Relaxed structures: R-3c Fe2O3(01-12) on P63mc ZnO(11-20)

1 cell of Fe2O3(01-12) on 1 of ZnO(11-20), with [2-1-10] along [0001]; the film is strained by +4.2% and +3.7% in the plane and −3.5% along its normal. The learned potential PET-MAD placed the film on the substrate, for up to three pairs of terminations. DFT then relaxed up to 6 Å on each side of the interface, with the rest of the substrate held and the rest of the film rigid, and the same atoms of each slab alone.

The interface (24 Fe, 64 O and 28 Zn atoms), relaxed in r2SCAN+rVV10:
116
Lattice="5.2019 0 0 0 5.5981 0 0 0 56" pbc="T T F"
O 3.242 0.98 6.977
O 0.642 4.628 6.98
Zn 5.065 0.711 7.223
Zn 2.465 4.895 7.225
Zn 2.601 1.911 8.548
Zn 0 3.692 8.546
O 0.631 1.843 8.599
O 3.232 3.761 8.598
O 3.218 0.95 10.195
Zn 5.193 0.916 10.229
O 0.618 4.651 10.196
Zn 2.592 4.683 10.23
O 0.627 1.866 11.818
Zn 2.603 1.866 11.818
Zn 0.002 3.732 11.818
O 3.228 3.732 11.818
Zn 0.002 0.933 13.434
O 3.228 0.933 13.434
O 0.627 4.665 13.434
Zn 2.603 4.665 13.434
O 0.627 1.866 15.05
Zn 2.603 1.866 15.05
Zn 0.002 3.732 15.05
O 3.228 3.732 15.05
Zn 0.002 0.933 16.666
O 3.228 0.933 16.666
O 0.627 4.665 16.666
Zn 2.603 4.665 16.666
O 0.627 1.866 18.282
Zn 2.603 1.866 18.282
Zn 0.002 3.732 18.282
O 3.228 3.732 18.282
Zn 0.002 0.933 19.898
O 3.228 0.933 19.898
O 0.627 4.665 19.898
Zn 2.603 4.665 19.898
O 0.627 1.866 21.514
Zn 2.603 1.866 21.514
Zn 0.002 3.732 21.514
O 3.228 3.732 21.514
Zn 0.005 0.929 23.124
O 3.236 0.939 23.121
O 0.63 4.666 23.12
Zn 2.599 4.682 23.105
O 0.644 1.858 24.733
Zn 2.611 1.898 24.715
Zn 5.198 3.712 24.715
O 3.231 3.753 24.71
O 3.289 0.967 26.31
O 0.616 4.641 26.327
Zn 2.581 4.739 26.278
Zn 0.052 0.911 26.358
O 0.792 1.845 27.917
Zn 2.75 1.902 27.911
Zn 0.026 3.698 27.931
O 3.136 3.851 27.873
O 3.865 2.037 29.514
O 4.965 4.907 29.464
Fe 0.413 1.21 29.769
Fe 3.128 4.107 29.806
O 2.105 0.037 30.388
O 1.496 2.817 30.447
Fe 3.075 1.515 31.232
Fe 0.502 4.285 31.223
O 4.886 0.8 31.618
O 3.896 3.615 31.604
O 2.276 1.684 32.946
O 1.315 4.49 32.936
Fe 0.489 0.96 33.324
Fe 3.098 3.766 33.33
O 4.702 2.471 34.033
O 4.086 5.267 34.04
Fe 3.081 1.177 34.748
Fe 0.505 3.974 34.747
O 1.294 0.359 35.117
O 2.295 3.159 35.116
O 3.895 1.332 36.484
O 4.894 4.133 36.482
Fe 0.48 0.518 36.851
Fe 3.107 3.317 36.852
O 1.46 2.043 37.564
O 2.128 4.84 37.565
Fe 3.106 0.768 38.276
Fe 0.48 3.57 38.277
O 3.895 2.752 38.646
O 4.895 5.552 38.645
O 2.293 0.927 40.012
O 1.294 3.725 40.013
Fe 0.506 0.111 40.381
Fe 3.081 2.911 40.38
O 4.729 1.635 41.094
O 4.06 4.436 41.093
Fe 3.081 0.365 41.806
Fe 0.505 3.161 41.806
O 2.295 2.347 42.174
O 1.294 5.145 42.175
O 3.895 0.52 43.542
O 4.894 3.32 43.541
Fe 3.107 2.504 43.91
Fe 0.48 5.304 43.909
O 1.46 1.231 44.622
O 2.128 4.027 44.623
Fe 0.512 2.751 45.295
Fe 3.074 5.548 45.294
O 3.916 2.034 45.69
O 4.875 4.832 45.689
O 2.217 0.129 46.959
O 1.37 2.927 46.96
Fe 3.212 2.233 47.452
Fe 0.375 5.031 47.452
O 4.759 1.061 48.199
O 4.032 3.861 48.199
Fe 0.781 2.454 48.687
Fe 2.806 5.251 48.686
O 2.367 1.514 49.118
O 1.221 4.312 49.122

The strained slab of R-3c Fe2O3(01-12) alone (24 Fe and 36 O atoms), relaxed in r2SCAN+rVV10:
60
Lattice="5.2019 0 0 0 5.5981 0 0 0 33.6" pbc="T T F"
O 3.896 2.25 6.952
O 4.893 5.049 6.952
Fe 0.213 1.243 7.37
Fe 3.374 4.042 7.371
O 1.459 2.714 7.871
O 2.127 5.513 7.872
Fe 2.932 1.475 8.617
Fe 0.654 4.274 8.616
O 4.796 0.919 9.141
O 3.992 3.718 9.141
O 2.253 1.699 10.383
O 1.331 4.498 10.383
Fe 0.461 1.007 10.801
Fe 3.124 3.808 10.801
O 4.689 2.515 11.526
O 4.097 5.315 11.526
Fe 3.08 1.227 12.202
Fe 0.503 4.023 12.202
O 1.292 0.409 12.571
O 2.293 3.209 12.57
O 3.894 1.382 13.938
O 4.892 4.182 13.937
Fe 0.478 0.568 14.306
Fe 3.106 3.366 14.306
O 1.458 2.093 15.018
O 2.126 4.889 15.019
Fe 3.104 0.818 15.731
Fe 0.479 3.619 15.732
O 4.894 0.003 16.099
O 3.894 2.802 16.1
O 2.291 0.977 17.466
O 1.293 3.775 17.468
Fe 0.505 0.161 17.835
Fe 3.079 2.961 17.835
O 4.727 1.684 18.549
O 4.059 4.486 18.548
Fe 3.08 0.414 19.261
Fe 0.503 3.211 19.26
O 2.293 2.396 19.629
O 1.292 5.195 19.63
O 3.894 0.569 20.997
O 4.892 3.37 20.995
Fe 3.106 2.554 21.365
Fe 0.478 5.354 21.364
O 1.458 1.28 22.077
O 2.126 4.077 22.078
Fe 3.072 0 22.749
Fe 0.511 2.801 22.75
O 3.915 2.084 23.145
O 4.873 4.881 23.143
O 2.216 0.178 24.414
O 1.368 2.977 24.414
Fe 3.21 2.283 24.907
Fe 0.374 5.081 24.906
O 4.757 1.11 25.653
O 4.031 3.91 25.653
Fe 0.78 2.503 26.142
Fe 2.804 5.301 26.14
O 2.365 1.563 26.573
O 1.22 4.362 26.576
